Relaxed structures: Cu3Sn with Fe on 6 of 30 Cu sites and Sb on 2 of 10 Sn sites

The cell and atoms relaxed within their starting symmetry. The learned potential PET-MAD chose the sites of any additives.

The crystal (Cu24Fe6Sb2Sn8), relaxed in r2SCAN:
{"group": "Amm2", "cell": {"a": 4.317, "b": 5.413, "c": 48.306}, "sites": [["Cu", "2a", 0, 0, 0.6722], ["Cu", "2a", 0, 0, 0.7703], ["Cu", "2a", 0, 0, 0.87], ["Cu", "2a", 0, 0, 0.9695], ["Cu", "2b", 0.5, 0, 0.0279], ["Cu", "2b", 0.5, 0, 0.2313], ["Cu", "2b", 0.5, 0, 0.3302], ["Cu", "2b", 0.5, 0, 0.43], ["Cu", "4d", 0, 0.2445, 0.0145], ["Cu", "4d", 0, 0.2454, 0.2164], ["Cu", "4d", 0, 0.2461, 0.415], ["Cu", "4d", 0, 0.2481, 0.3156], ["Cu", "4e", 0.5, 0.2415, 0.9834], ["Cu", "4e", 0.5, 0.2465, 0.1858], ["Cu", "4e", 0.5, 0.2475, 0.7849], ["Cu", "4e", 0.5, 0.249, 0.8842], ["Fe", "2a", 0, 0, 0.5731], ["Fe", "2b", 0.5, 0, 0.1267], ["Fe", "4d", 0, 0.2474, 0.616], ["Fe", "4e", 0.5, 0.2476, 0.0841], ["Sb", "2a", 0, 0, 0.0649], ["Sb", "2b", 0.5, 0, 0.6357], ["Sn", "2a", 0, 0, 0.1662], ["Sn", "2a", 0, 0, 0.2663], ["Sn", "2a", 0, 0, 0.3653], ["Sn", "2a", 0, 0, 0.4647], ["Sn", "2b", 0.5, 0, 0.5339], ["Sn", "2b", 0.5, 0, 0.7347], ["Sn", "2b", 0.5, 0, 0.8343], ["Sn", "2b", 0.5, 0, 0.9332]]}
